Relaxed structures from a DFT study of these cases:
- bis(cyclopentadienyl)dihydridomolybdenum adsorbed on a full inhibitor layer of butanethiol (bound by BuSH → C4H9S* + ½ H2; 5.9 per nm²) on bare Mo(110)
- the reaction MoCp2H2 → MoH(C5H5)2* + H* (MoCp2H2 = bis(cyclopentadienyl)dihydridomolybdenum) at a full inhibitor layer of butanethiol (bound by BuSH → C4H9S* + ½ H2; 5.9 per nm²) on bare Mo(110)
- the reaction MoCp2H2 → C10H11Mo* + H* (by C-H scission; MoCp2H2 = bis(cyclopentadienyl)dihydridomolybdenum) at a full inhibitor layer of butanethiol (bound by BuSH → C4H9S* + ½ H2; 5.9 per nm²) on bare Mo(110)
- the reaction [C4H9S]* + MoCp2H2 → H* + [C4H9S]MoH(C5H5)2 (MoCp2H2 = bis(cyclopentadienyl)dihydridomolybdenum) at a full inhibitor layer of butanethiol (bound by BuSH → C4H9S* + ½ H2; 5.9 per nm²) on bare Mo(110)
- bis(cyclopentadienyl)dihydridomolybdenum adsorbed on a full inhibitor layer of butanethiol (bound by BuSH → C4H9S* + ½ H2; 5.9 per nm²), less one molecule per cell, on bare Mo(110)
- the reaction [C4H9S]* + MoCp2H2 → H* + [C4H9S]MoH(C5H5)2* (MoCp2H2 = bis(cyclopentadienyl)dihydridomolybdenum) at a full inhibitor layer of butanethiol (bound by BuSH → C4H9S* + ½ H2; 5.9 per nm²), less one molecule per cell, on bare Mo(110)
- the reaction MoCp2H2 → C10H11Mo* + H* (by C-H scission; MoCp2H2 = bis(cyclopentadienyl)dihydridomolybdenum) at a full inhibitor layer of butanethiol (bound by BuSH → C4H9S* + ½ H2; 5.9 per nm²), less one molecule per cell, on bare Mo(110)
- the reaction MoCp2H2 → MoH(C5H5)2* + H* (MoCp2H2 = bis(cyclopentadienyl)dihydridomolybdenum) at a full inhibitor layer of butanethiol (bound by BuSH → C4H9S* + ½ H2; 5.9 per nm²), less one molecule per cell, on bare Mo(110)

They can include metastable forms and reference structures, such as a clean host or a free molecule. Learned potentials proposed many of the starting structures, and made any amorphous part.

A slab (C32H73Mo88S8), relaxed in r2SCAN+rVV10 with the first 44 atoms held:
201
Lattice="12.9631 0 0 -6.1003 11.8623 0 0 0 32.5" pbc="T T F"
Mo 6.482 0 6
Mo 9.15 0.539 6
Mo 11.819 1.078 6
Mo 1.525 1.618 6
Mo 4.194 2.157 6
Mo 6.863 2.696 6
Mo 9.532 3.235 6
Mo -0.762 3.774 6
Mo 1.906 4.314 6
Mo 4.575 4.853 6
Mo 7.244 5.392 6
Mo -3.05 5.931 6
Mo -0.381 6.47 6
Mo 2.288 7.01 6
Mo 4.957 7.549 6
Mo 7.625 8.088 6
Mo -2.669 8.627 6
Mo 0 9.166 6
Mo 2.669 9.706 6
Mo 5.338 10.245 6
Mo -4.957 10.784 6
Mo -2.288 11.323 6
Mo 0 0 8.223
Mo 2.669 0.539 8.223
Mo 5.338 1.078 8.223
Mo 8.007 1.618 8.223
Mo 10.676 2.157 8.223
Mo 0.381 2.696 8.223
Mo 3.05 3.235 8.223
Mo 5.719 3.774 8.223
Mo 8.388 4.314 8.223
Mo -1.906 4.853 8.223
Mo 0.763 5.392 8.223
Mo 3.431 5.931 8.223
Mo 6.1 6.47 8.223
Mo 8.769 7.01 8.223
Mo -1.525 7.549 8.223
Mo 1.144 8.088 8.223
Mo 3.813 8.627 8.223
Mo 6.482 9.166 8.223
Mo -3.813 9.706 8.223
Mo -1.144 10.245 8.223
Mo 1.525 10.784 8.223
Mo 4.194 11.323 8.223
Mo 1.526 1.605 10.426
Mo 6.835 2.7 10.423
Mo 4.561 4.847 10.447
Mo 7.244 5.392 10.448
Mo -3.058 5.964 10.409
Mo -0.38 6.458 10.438
Mo 4.965 7.535 10.449
Mo 7.656 8.099 10.447
Mo 5.347 10.241 10.446
Mo -4.965 10.801 10.438
Mo -2.299 11.32 10.431
Mo 9.156 0.556 10.452
Mo 11.781 1.079 10.471
Mo 4.19 2.153 10.463
Mo 9.529 3.245 10.465
Mo -0.764 3.779 10.45
Mo 1.895 4.324 10.464
Mo 2.267 6.988 10.473
Mo -2.666 8.636 10.469
Mo 0.014 9.158 10.477
Mo 2.684 9.719 10.477
Mo 0.385 11.843 10.453
Mo 2.676 0.497 12.626
Mo 5.302 1.039 12.621
Mo 7.994 1.601 12.586
Mo 0.427 2.66 12.56
Mo 3.058 3.175 12.605
Mo 5.73 3.809 12.637
Mo 8.401 4.356 12.57
Mo -1.929 4.86 12.567
Mo 6.075 6.438 12.591
Mo 8.699 6.941 12.635
Mo -1.539 7.505 12.616
Mo 1.118 8.069 12.631
Mo 3.772 8.548 12.608
Mo 6.491 9.141 12.582
Mo -1.091 10.258 12.622
Mo -6.037 11.848 12.615
Mo 0.779 5.369 12.747
Mo 3.451 5.959 12.676
Mo -3.761 9.683 12.715
Mo 1.544 10.798 12.664
Mo 10.699 2.163 12.754
Mo 4.259 11.297 12.754
H 7.335 3.189 13.626
S 9.347 0.952 14.432
S -0.875 3.686 14.357
S -3.082 8.074 14.42
S 4.992 9.581 14.384
S 4.565 2.592 14.451
S 0.3 9.776 14.527
S -4.64 11.463 14.573
S 2.227 5.449 14.739
H 1.679 1.784 15.563
H 7.006 3.571 15.605
H 2.467 7.717 15.61
H 6.362 0.006 15.715
H 4.535 4.517 15.781
H -0.848 5.418 15.927
C 1.6 0.783 15.998
C 4.904 3.523 16.036
C 2.106 6.777 16.035
H 9.354 2.67 16.063
C -1.003 4.349 16.09
C 0.195 10.831 16.06
C 9.306 1.583 16.168
H 4.861 8.062 16.182
C 4.911 9.154 16.172
H 1.045 6.9 16.275
C -3.374 8.22 16.252
H 3.699 0.639 16.397
H -2.045 4.197 16.386
H -3.673 9.264 16.376
H 7.025 9.332 16.403
H -0.814 10.662 16.448
H 0.643 0.701 16.523
H 8.317 1.319 16.545
C 6.352 3.569 16.482
H 8.739 7.575 16.487
H 11.375 1.207 16.568
H -1.254 8.321 16.59
H 3.971 9.553 16.559
H 0.988 3.856 16.701
H 6.359 5.698 16.689
H 2.238 10.71 16.674
H 4.247 3.093 16.794
H 8.727 5.04 16.777
C 2.754 0.477 16.928
C 6.122 9.664 16.924
H 6.141 10.758 16.898
C 10.403 1.033 17.046
H 3.968 6.259 16.97
H 6.6 2.674 17.066
C -0.026 3.806 17.11
H -1.987 6.812 17.101
C -2.14 7.894 17.075
C 1.249 10.473 17.083
H 4.191 11.809 17.132
C 2.911 6.333 17.247
H 1.238 9.39 17.25
H -3.367 11.282 17.22
H -0.234 2.755 17.326
C 6.642 4.829 17.298
H 2.61 5.316 17.525
C 8.113 4.947 17.679
H 2.593 2.394 17.881
H 0.173 5.667 18.144
H 7.201 0.417 18.25
C 2.692 1.346 18.18
H 8.451 4.066 18.23
H 6.011 4.851 18.196
H 3.088 8.257 18.189
H 8.301 5.824 18.305
C 10.372 1.66 18.438
H 10.544 2.738 18.351
C -0.116 4.64 18.388
H 6.205 8.08 18.371
C 6.144 9.175 18.368
H -2.43 9.52 18.447
C 1.042 11.196 18.411
C 2.776 7.245 18.46
C -2.26 8.437 18.498
H 4.825 1.432 18.552
H 1.779 1.108 18.737
H -1.164 4.694 18.712
H 1.721 7.317 18.746
H -4.709 9.527 18.657
H 0.024 11.004 18.767
H 9.368 1.546 18.862
H -0.133 8.545 18.877
H 5.196 9.425 18.861
H -0.558 1.137 18.965
H -3.148 8.013 18.979
C 3.904 1.18 19.085
C 7.31 9.762 19.148
H 3.071 10.887 19.115
H 1.794 4.071 19.244
H 7.235 10.849 19.206
H 3.995 0.147 19.43
C 11.397 1.043 19.376
H 4.653 6.685 19.389
C -1.036 8.164 19.359
C 0.743 4.125 19.533
H -0.898 7.094 19.524
C 2.045 10.773 19.476
H 5.103 11.84 19.523
C 3.596 6.762 19.65
H 1.909 9.724 19.746
H 0.436 3.124 19.84
H 3.838 1.822 19.966
H 3.264 5.774 19.979
H 7.356 9.373 20.168
H -1.12 8.646 20.336
H 11.39 1.523 20.357
H 0.672 4.781 20.405
H 1.944 11.37 20.385
H 3.511 7.443 20.499

A molecule (C14H20MoS), relaxed in r2SCAN+rVV10:
36
C14H20MoS
C -0.308 1.262 -4.54
C 0.849 1.062 -3.571
C 0.45 1.318 -2.121
C 1.599 1.118 -1.146
S 1.181 1.421 0.604
H -1.134 0.586 -4.306
H -0.693 2.283 -4.484
H -0.009 1.076 -5.573
H 1.677 1.726 -3.842
H 1.235 0.041 -3.663
H 0.067 2.34 -2.018
H -0.369 0.646 -1.846
H 2.408 1.817 -1.378
H 2.006 0.106 -1.248
Mo -0.156 -0.458 1.457
C 1.472 -0.892 3.029
C 0.397 -1.832 3.147
C 0.352 -2.624 1.96
C 1.419 -2.19 1.124
C 2.095 -1.142 1.779
H 1.792 -0.173 3.765
H -0.238 -1.956 4.008
H -0.329 -3.432 1.748
H 1.656 -2.584 0.15
H 2.91 -0.574 1.367
C -1.632 1.052 2.362
C -1.78 1.192 0.954
C -2.239 -0.024 0.412
C -2.391 -0.957 1.474
C -2.035 -0.285 2.683
H -1.344 1.828 3.051
H -1.512 2.065 0.386
H -2.423 -0.221 -0.631
H -2.748 -1.97 1.381
H -2.101 -0.698 3.675
H -0.125 -0.929 -0.149

A slab (C42H84Mo89S8), relaxed in r2SCAN+rVV10 with the first 44 atoms held:
223
Lattice="12.9631 0 0 -6.1003 11.8623 0 0 0 32.5" pbc="T T F"
Mo 6.482 0 6
Mo 9.15 0.539 6
Mo 11.819 1.078 6
Mo 1.525 1.618 6
Mo 4.194 2.157 6
Mo 6.863 2.696 6
Mo 9.532 3.235 6
Mo -0.762 3.774 6
Mo 1.906 4.314 6
Mo 4.575 4.853 6
Mo 7.244 5.392 6
Mo -3.05 5.931 6
Mo -0.381 6.47 6
Mo 2.288 7.01 6
Mo 4.957 7.549 6
Mo 7.625 8.088 6
Mo -2.669 8.627 6
Mo 0 9.166 6
Mo 2.669 9.706 6
Mo 5.338 10.245 6
Mo -4.957 10.784 6
Mo -2.288 11.323 6
Mo 0 0 8.223
Mo 2.669 0.539 8.223
Mo 5.338 1.078 8.223
Mo 8.007 1.618 8.223
Mo 10.676 2.157 8.223
Mo 0.381 2.696 8.223
Mo 3.05 3.235 8.223
Mo 5.719 3.774 8.223
Mo 8.388 4.314 8.223
Mo -1.906 4.853 8.223
Mo 0.763 5.392 8.223
Mo 3.431 5.931 8.223
Mo 6.1 6.47 8.223
Mo 8.769 7.01 8.223
Mo -1.525 7.549 8.223
Mo 1.144 8.088 8.223
Mo 3.813 8.627 8.223
Mo 6.482 9.166 8.223
Mo -3.813 9.706 8.223
Mo -1.144 10.245 8.223
Mo 1.525 10.784 8.223
Mo 4.194 11.323 8.223
Mo 9.146 0.542 10.447
Mo 11.793 1.096 10.425
Mo 1.538 1.594 10.445
Mo 6.835 2.725 10.44
Mo 1.884 4.339 10.436
Mo 7.255 5.376 10.439
Mo -3.057 5.949 10.441
Mo 2.656 9.727 10.436
Mo 5.362 10.223 10.428
Mo -2.306 11.337 10.427
Mo 0.391 11.846 10.44
Mo 4.184 2.161 10.459
Mo 9.543 3.23 10.461
Mo -0.772 3.772 10.461
Mo 4.55 4.857 10.465
Mo -0.379 6.47 10.479
Mo 2.297 7.003 10.459
Mo 4.965 7.545 10.457
Mo 7.607 8.091 10.45
Mo -2.658 8.615 10.461
Mo 0.012 9.165 10.467
Mo -4.949 10.78 10.463
Mo 7.996 1.609 12.539
Mo 5.328 1.046 12.568
Mo 0.378 2.651 12.567
Mo 3.076 3.253 12.597
Mo 8.401 4.328 12.648
Mo -1.93 4.798 12.588
Mo 6.139 6.478 12.58
Mo 8.787 6.976 12.644
Mo 1.136 8.063 12.624
Mo 3.836 8.654 12.56
Mo -3.798 9.697 12.572
Mo -1.128 10.239 12.582
Mo 4.236 11.278 12.576
Mo 6.85 11.855 12.578
Mo 10.658 2.118 12.693
Mo 5.766 3.747 12.718
Mo 0.812 5.411 12.66
Mo 3.404 5.897 12.683
Mo -1.539 7.555 12.71
Mo 6.505 9.161 12.699
Mo 2.657 0.523 12.785
Mo 1.537 10.799 12.751
S 9.122 0.501 14.334
S -0.425 4.053 14.348
S 4.687 7.301 14.337
S 4.012 1.988 14.391
S 0.205 9.51 14.434
S -4.855 11.019 14.421
S 7.251 3.677 14.707
S -2.845 6.735 14.662
H 7.328 5.952 15.594
H -2.688 8.957 15.64
H 0.905 0.893 16.004
C 7.169 4.965 16.038
C -2.96 7.978 16.041
H 0.339 11.314 15.964
H 4.01 3.653 16.064
H 1.843 4.721 16.089
C 0.154 10.251 16.141
C 9.103 0.657 16.175
C 3.917 2.567 16.162
C -0.253 4.257 16.173
H 0.806 6.126 16.21
C 4.482 7.355 16.168
C -5.097 11.675 16.157
H 11.207 1.042 16.334
H 10.204 2.488 16.349
H 3.421 7.559 16.33
H -4.013 8.009 16.342
H 8.144 1.127 16.412
H 6.153 4.914 16.441
H 6.4 8.288 16.413
H 2.901 2.337 16.496
H -1.197 4.696 16.508
H 4.711 6.355 16.54
H 5.043 9.401 16.465
H -0.882 10.137 16.471
H 6.902 11.277 16.484
H 5.962 2.156 16.622
H -0.174 3.241 16.568
C 0.938 5.102 16.578
H 3.016 11.497 16.557
C 10.267 1.457 16.716
H 9.193 4.76 16.698
H 2.14 9.673 16.716
H -3.017 11.558 16.654
H -1.022 7.527 16.826
C 5.376 8.407 16.793
C 4.98 2.009 17.085
C 8.186 4.637 17.116
C 1.127 9.662 17.137
C -3.983 11.324 17.117
H 4.848 0.929 17.212
C -2.06 7.529 17.178
H 0.886 8.609 17.319
H -3.985 10.245 17.296
H 8.09 3.577 17.386
H -2.296 6.489 17.43
C 1.099 5.079 18.096
H 8.157 6.544 18.119
C 10.257 1.425 18.243
H 3.219 5.514 18.208
H -1.953 9.424 18.187
H 1.242 11.509 18.23
H 2.055 1.286 18.254
H 5.061 3.785 18.289
H 2.192 6.941 18.298
C 5.378 8.316 18.316
C 1.982 0.208 18.444
C 4.936 2.706 18.445
H 1.216 4.037 18.415
C 8.031 5.485 18.374
C -2.182 8.384 18.433
C 1.085 10.447 18.449
H -0.589 1.757 18.53
H 10.271 0.38 18.575
H 9.311 1.842 18.607
H -1.56 3.228 18.594
H 0.171 5.442 18.556
C 2.276 5.896 18.605
H 5.768 7.336 18.611
H 7.243 9.379 18.616
H 4.349 8.355 18.685
H 5.812 10.405 18.706
H 7.006 5.38 18.751
H -3.226 8.38 18.772
H 0.98 0.044 18.855
C 11.422 2.172 18.871
H 3.944 2.576 18.893
H 0.078 10.372 18.875
H 7.001 2.333 18.985
C 6.206 9.416 18.963
H 10.044 5.156 19.107
H 3.126 10.113 19.085
H -2.071 11.696 19.055
H -0.235 7.875 19.245
C 6.002 2.209 19.411
C 9.014 5.089 19.468
C 2.112 9.986 19.471
C -3.078 11.657 19.478
H 5.869 1.149 19.637
C -1.28 7.913 19.565
H 2.337 5.872 19.696
H 1.983 8.93 19.721
H 8.847 4.057 19.788
H -3.252 10.634 19.818
H -1.558 6.913 19.902
H 11.399 2.109 19.962
H 0.89 2.741 20.026
H 6.214 9.332 20.052
H 8.931 5.731 20.348
H 2.998 0.449 20.35
H 5.971 2.757 20.356
H -1.337 8.577 20.432
H 2.036 10.56 20.397
H -0.784 4.534 20.463
C 1.365 2.549 20.972
H 3.144 3.931 20.956
C 2.552 3.186 21.463
C -0.699 4.757 21.514
H 0.806 6.43 21.566
H 0.098 0.903 21.843
C 0.933 1.579 21.935
C 0.155 5.752 22.093
H 10.761 3.368 22.452
C -1.447 4.129 22.562
C 2.846 2.596 22.724
Mo 0.774 3.678 22.798
C 1.863 1.619 23.009
H 3.668 2.865 23.367
C -0.081 5.735 23.495
C -1.055 4.749 23.78
H 1.816 1.022 23.905
H 1.849 4.417 23.862
H 0.414 6.355 24.224
H 0.414 2.976 24.283
H -1.422 4.495 24.761

A slab (C42H84Mo89S8), relaxed in r2SCAN+rVV10 with the first 44 atoms held:
223
Lattice="12.9631 0 0 -6.1003 11.8623 0 0 0 32.5" pbc="T T F"
Mo 6.482 0 6
Mo 9.15 0.539 6
Mo 11.819 1.078 6
Mo 1.525 1.618 6
Mo 4.194 2.157 6
Mo 6.863 2.696 6
Mo 9.532 3.235 6
Mo -0.762 3.774 6
Mo 1.906 4.314 6
Mo 4.575 4.853 6
Mo 7.244 5.392 6
Mo -3.05 5.931 6
Mo -0.381 6.47 6
Mo 2.288 7.01 6
Mo 4.957 7.549 6
Mo 7.625 8.088 6
Mo -2.669 8.627 6
Mo 0 9.166 6
Mo 2.669 9.706 6
Mo 5.338 10.245 6
Mo -4.957 10.784 6
Mo -2.288 11.323 6
Mo 0 0 8.223
Mo 2.669 0.539 8.223
Mo 5.338 1.078 8.223
Mo 8.007 1.618 8.223
Mo 10.676 2.157 8.223
Mo 0.381 2.696 8.223
Mo 3.05 3.235 8.223
Mo 5.719 3.774 8.223
Mo 8.388 4.314 8.223
Mo -1.906 4.853 8.223
Mo 0.763 5.392 8.223
Mo 3.431 5.931 8.223
Mo 6.1 6.47 8.223
Mo 8.769 7.01 8.223
Mo -1.525 7.549 8.223
Mo 1.144 8.088 8.223
Mo 3.813 8.627 8.223
Mo 6.482 9.166 8.223
Mo -3.813 9.706 8.223
Mo -1.144 10.245 8.223
Mo 1.525 10.784 8.223
Mo 4.194 11.323 8.223
Mo 9.143 0.541 10.449
Mo 11.793 1.103 10.43
Mo 1.55 1.603 10.436
Mo 6.834 2.722 10.433
Mo 1.888 4.337 10.446
Mo 7.254 5.381 10.439
Mo -3.054 5.943 10.439
Mo 7.606 8.095 10.44
Mo -2.648 8.615 10.441
Mo 2.659 9.725 10.441
Mo 5.356 10.229 10.433
Mo -4.955 10.777 10.446
Mo -2.302 11.335 10.427
Mo 0.39 11.847 10.437
Mo 4.182 2.164 10.473
Mo 9.549 3.237 10.489
Mo -0.779 3.762 10.466
Mo 4.549 4.859 10.465
Mo -0.38 6.462 10.488
Mo 2.297 7.009 10.46
Mo 4.968 7.549 10.461
Mo 0.017 9.171 10.468
Mo -0.002 0.001 12.543
Mo 7.951 1.603 12.544
Mo 5.324 1.065 12.585
Mo 0.395 2.69 12.565
Mo 8.369 4.328 12.649
Mo 0.84 5.408 12.617
Mo 6.137 6.498 12.591
Mo 8.764 6.982 12.596
Mo 1.144 8.059 12.623
Mo 3.857 8.66 12.57
Mo -3.757 9.684 12.559
Mo -1.128 10.229 12.59
Mo 4.215 11.273 12.581
Mo 2.632 0.493 12.737
Mo 3.079 3.255 12.657
Mo 5.775 3.781 12.682
Mo -1.912 4.848 12.694
Mo 3.413 5.907 12.666
Mo -1.497 7.531 12.676
Mo 6.531 9.198 12.714
Mo 10.631 2.09 12.751
Mo 1.542 10.798 12.761
S 9.133 0.584 14.346
S 3.894 1.787 14.4
S -0.974 3.351 14.373
S 4.631 7.283 14.368
S -5 10.783 14.365
S -2.813 6.516 14.509
S 0.219 9.539 14.458
S 7.172 3.723 14.718
H 7.375 6.03 15.483
H -2.43 8.564 15.708
H 1.428 3.806 15.842
C 7.076 5.094 15.964
C -2.684 7.556 16.046
H 0.184 11.38 15.968
C 4.094 7.096 16.127
H 3.043 7.4 16.13
H 0.831 0.366 16.223
C 9.098 0.952 16.167
C 3.657 1.499 16.212
H 9.073 2.042 16.213
C -0.655 3.434 16.186
H 0.504 5.243 16.211
C 0.075 10.308 16.157
C -5.371 11.141 16.161
H 3.647 0.413 16.333
H 6.026 5.172 16.257
H 6.536 10.887 16.273
H 4.15 6.031 16.361
H -3.701 7.57 16.444
H 8.143 0.568 16.535
H 11.196 0.78 16.457
H 2.667 1.896 16.458
H -0.581 2.394 16.517
C 0.624 4.188 16.485
H -0.961 10.121 16.457
H -1.535 3.891 16.646
H -0.687 7.061 16.633
H 4.231 11.136 16.646
H 5.725 1.768 16.728
H 4.766 3.224 16.845
H 8.993 4.697 16.843
H 4.844 8.994 16.766
C 10.285 0.345 16.877
H 6.002 7.682 16.912
H 2.077 9.95 16.863
H -3.46 10.456 16.895
C 4.745 2.145 17.044
C -1.7 6.997 17.048
C 4.945 7.939 17.052
C 7.942 4.747 17.16
H -1.905 5.931 17.206
C 1.045 9.796 17.201
C -4.514 10.443 17.196
H 0.916 8.713 17.322
H -4.801 9.388 17.268
H 7.677 3.741 17.507
H 3.112 4.538 17.78
C 1.006 4.056 17.956
H 8.077 6.731 17.996
H 2.079 5.931 18.077
H 1.195 2.996 18.172
H -1.527 8.774 18.246
C 2.229 4.878 18.327
C 7.793 5.724 18.322
C 10.248 0.539 18.395
C -1.766 7.715 18.39
H 1.035 11.564 18.433
H 1.739 0.311 18.454
C 4.531 1.891 18.532
H 9.104 2.38 18.515
H 10.842 2.636 18.451
C 4.56 7.759 18.516
C 0.817 10.494 18.544
H 0.162 4.345 18.592
H 6.735 5.788 18.602
H 3.496 7.987 18.639
C -4.674 11.126 18.553
H 4.523 0.81 18.717
H 11.175 0.134 18.818
C 10.063 1.981 18.848
H 3.535 2.254 18.813
H 4.673 6.705 18.793
H -2.797 7.689 18.76
H -0.248 10.436 18.799
H 7.225 11.153 18.815
H 3.337 11.796 18.809
H 0.199 7.094 19.071
H 6.584 2.181 19.165
H 5.596 3.641 19.241
H 5.264 9.691 19.197
H 9.677 5.218 19.276
H 6.456 8.401 19.345
C 5.585 2.559 19.403
H 2.443 4.819 19.398
C -0.835 7.104 19.427
C 5.392 8.634 19.443
C 8.62 5.324 19.538
H 2.706 9.938 19.465
H -2.823 10.452 19.458
H -0.16 1.791 19.564
H -1.104 6.067 19.643
C 1.637 9.91 19.685
C -3.893 10.467 19.678
H -4.211 9.431 19.825
H 10.098 2.068 19.936
H 8.288 4.363 19.938
H 1.369 8.867 19.864
H 8.541 6.066 20.337
H -0.86 7.66 20.367
H 5.405 2.38 20.465
H 2.179 2.66 20.519
H 5.113 8.499 20.49
C 0.173 1.704 20.584
H 1.475 10.461 20.614
H -4.038 11.001 20.62
H -0.997 3.735 20.718
C 1.411 2.166 21.091
H 0.818 4.404 21.493
H 11.426 0.664 21.568
H -2.371 5.497 21.645
C -0.572 1.136 21.651
Mo -0.281 3.334 22.187
C 1.462 1.898 22.487
C -1.843 5.047 22.469
H -0.049 6.344 22.651
C 0.23 1.253 22.833
H 9.793 3.341 23.024
C -0.612 5.496 23.003
H 2.294 2.099 23.142
C 10.71 3.886 23.18
H -0.033 0.886 23.812
C -0.229 4.625 24.06
C -1.254 3.628 24.174
H 0.642 4.731 24.686
H -1.284 2.838 24.907

A slab (C42H84Mo89S8), relaxed in r2SCAN+rVV10 with the first 44 atoms held:
223
Lattice="12.9631 0 0 -6.1003 11.8623 0 0 0 32.5" pbc="T T F"
Mo 6.482 0 6
Mo 9.15 0.539 6
Mo 11.819 1.078 6
Mo 1.525 1.618 6
Mo 4.194 2.157 6
Mo 6.863 2.696 6
Mo 9.532 3.235 6
Mo -0.762 3.774 6
Mo 1.906 4.314 6
Mo 4.575 4.853 6
Mo 7.244 5.392 6
Mo -3.05 5.931 6
Mo -0.381 6.47 6
Mo 2.288 7.01 6
Mo 4.957 7.549 6
Mo 7.625 8.088 6
Mo -2.669 8.627 6
Mo 0 9.166 6
Mo 2.669 9.706 6
Mo 5.338 10.245 6
Mo -4.957 10.784 6
Mo -2.288 11.323 6
Mo 0 0 8.223
Mo 2.669 0.539 8.223
Mo 5.338 1.078 8.223
Mo 8.007 1.618 8.223
Mo 10.676 2.157 8.223
Mo 0.381 2.696 8.223
Mo 3.05 3.235 8.223
Mo 5.719 3.774 8.223
Mo 8.388 4.314 8.223
Mo -1.906 4.853 8.223
Mo 0.763 5.392 8.223
Mo 3.431 5.931 8.223
Mo 6.1 6.47 8.223
Mo 8.769 7.01 8.223
Mo -1.525 7.549 8.223
Mo 1.144 8.088 8.223
Mo 3.813 8.627 8.223
Mo 6.482 9.166 8.223
Mo -3.813 9.706 8.223
Mo -1.144 10.245 8.223
Mo 1.525 10.784 8.223
Mo 4.194 11.323 8.223
Mo 9.164 0.527 10.439
Mo 11.821 1.091 10.442
Mo 4.198 2.158 10.437
Mo 6.878 2.706 10.447
Mo 4.562 4.849 10.447
Mo 7.264 5.372 10.421
Mo -3.047 5.929 10.441
Mo -0.395 6.488 10.447
Mo 4.959 7.548 10.438
Mo 7.601 8.108 10.41
Mo 2.653 9.71 10.416
Mo -2.296 11.336 10.426
Mo 6.48 0.002 10.492
Mo 1.507 1.628 10.488
Mo 9.501 3.223 10.47
Mo -0.764 3.772 10.454
Mo 1.908 4.333 10.464
Mo 2.293 7.004 10.456
Mo -2.641 8.637 10.483
Mo -0.007 9.144 10.463
Mo 5.366 10.249 10.487
Mo -4.957 10.773 10.456
Mo 6.105 6.445 12.544
Mo 8.751 7.007 12.528
Mo 2.694 0.535 12.556
Mo 5.352 1.065 12.589
Mo 10.714 2.151 12.587
Mo 5.768 3.779 12.55
Mo -1.879 4.822 12.562
Mo 0.763 5.406 12.607
Mo 1.16 8.109 12.629
Mo 3.762 8.619 12.571
Mo -3.87 9.671 12.585
Mo 1.534 10.774 12.605
Mo 4.191 11.292 12.58
Mo 0.444 2.734 12.746
Mo 3.079 3.248 12.687
Mo 8.433 4.342 12.746
Mo 3.454 5.915 12.744
Mo -1.596 7.521 12.741
Mo 6.412 9.113 12.739
Mo 0.011 0.005 12.805
Mo 8.045 1.605 12.794
Mo -1.137 10.242 12.758
H 1.884 6.31 13.885
H 0.141 4.327 14.059
H 4.166 2.592 14.214
S 9.814 6.013 14.414
S 5.045 7.612 14.354
S 12.081 1.618 14.476
S 7.133 3.13 14.465
S -0.383 8.77 14.498
S -5.275 10.275 14.475
S -1.96 11.837 14.45
S 2.738 11.799 14.452
Mo 1.902 4.554 14.885
C 3.487 3.102 14.988
H 1.867 1.61 15.353
H 0.079 6.213 15.445
H 4.851 4.788 15.528
C 2.386 2.491 15.688
C 3.995 4.188 15.786
H 2.287 7.672 15.899
H 1.223 10.663 15.89
H 4.969 1.61 15.993
H 8.081 6.487 15.986
H -3.625 7.714 16.007
H 6.495 8.347 16.032
H -2.149 9.283 15.989
C 4.788 0.543 16.099
C 9.161 6.639 16.058
C 5.459 8.035 16.11
C 2.038 11.351 16.102
H 5.75 0.05 16.197
C -0.72 2.15 16.248
H -0.328 3.164 16.177
H 8.763 3.253 16.158
C 7.72 3.562 16.17
H 7.675 4.649 16.189
C -1.213 8.747 16.172
C 7.385 10.777 16.249
C 0.737 6.108 16.304
H -1.418 7.692 16.33
H 4.841 8.904 16.348
H 6.297 10.858 16.333
H -5.157 11.781 16.289
H 7.727 0.433 16.46
H 10.244 1.4 16.561
C 1.778 7.048 16.623
H 0.048 1.519 16.694
C 2.182 3.252 16.853
C 3.161 4.279 16.911
H 5.983 6.108 16.907
H 10.488 3.064 17.049
H 4.272 6.514 17.009
H 3.03 9.683 17.03
H 4.004 11.152 17.004
H 2.862 0.581 17.065
C 10.953 2.075 17.05
C 5.276 6.921 17.112
C 2.985 10.77 17.139
C 3.882 0.262 17.282
H 6.865 1.903 17.262
C 6.964 2.986 17.349
H 9.61 4.935 17.29
C 9.771 6.015 17.292
H -2.109 6.155 17.285
H 7.717 8.891 17.277
H -3.884 9.98 17.298
H -0.358 10.375 17.311
H 5.948 3.39 17.369
H 0.569 8.88 17.355
C -0.44 9.29 17.357
C -4.973 9.942 17.362
H -2.257 11.053 17.481
H 1.408 3.121 17.588
C 0.292 5.557 17.554
H -0.489 4.82 17.667
H 3.178 5.033 17.679
C 1.968 7.031 17.999
H 4.454 2.061 18.288
H 11.693 0.656 18.477
C 4.382 0.995 18.521
C 11.189 1.627 18.493
C 5.472 7.415 18.542
H 2.698 7.61 18.547
H -3.616 7.698 18.544
C 2.467 11.138 18.531
H 8.545 0.369 18.607
H 8.709 2.952 18.608
C 1.049 6.107 18.574
H 8.11 6.468 18.586
C 9.195 6.618 18.568
H 6.469 7.848 18.644
H 1.428 10.814 18.611
H 5.4 0.659 18.747
C 7.682 3.329 18.654
H 7.768 4.416 18.726
H -1.179 7.793 18.682
H 4.773 8.235 18.734
C -1.126 8.883 18.659
H -2.158 9.252 18.66
H 6.422 10.432 18.733
C 7.517 10.489 18.71
H -5.195 11.555 18.762
H 0.029 2.774 18.945
H 10.226 1.457 18.979
C -0.975 2.608 19.34
H -1.468 3.582 19.38
H 5.967 5.482 19.381
H 4.267 5.917 19.547
H 2.493 1.201 19.557
H 0.971 5.867 19.628
C 5.285 6.313 19.575
H 4.322 10.821 19.617
C 3.497 0.809 19.742
H 3.194 9.464 19.698
C 3.264 10.553 19.685
C 9.819 6.046 19.834
H -2.056 6.15 19.814
H 6.987 1.702 19.916
C 6.999 2.793 19.905
H 9.592 4.983 19.942
H 0.609 8.988 19.946
C -0.414 9.37 19.912
C -4.887 9.778 19.936
H -3.796 9.758 19.928
H 5.963 3.135 19.969
H 7.732 8.745 19.996
H -0.372 10.462 19.956
H -2.7 11.617 20.011
H -0.867 2.246 20.364
H 3.903 1.337 20.608
H 5.479 6.672 20.588
H 2.889 10.917 20.644
H 9.448 6.557 20.725
H 7.518 3.13 20.805
H -0.93 9.024 20.812
H -5.201 10.285 20.851
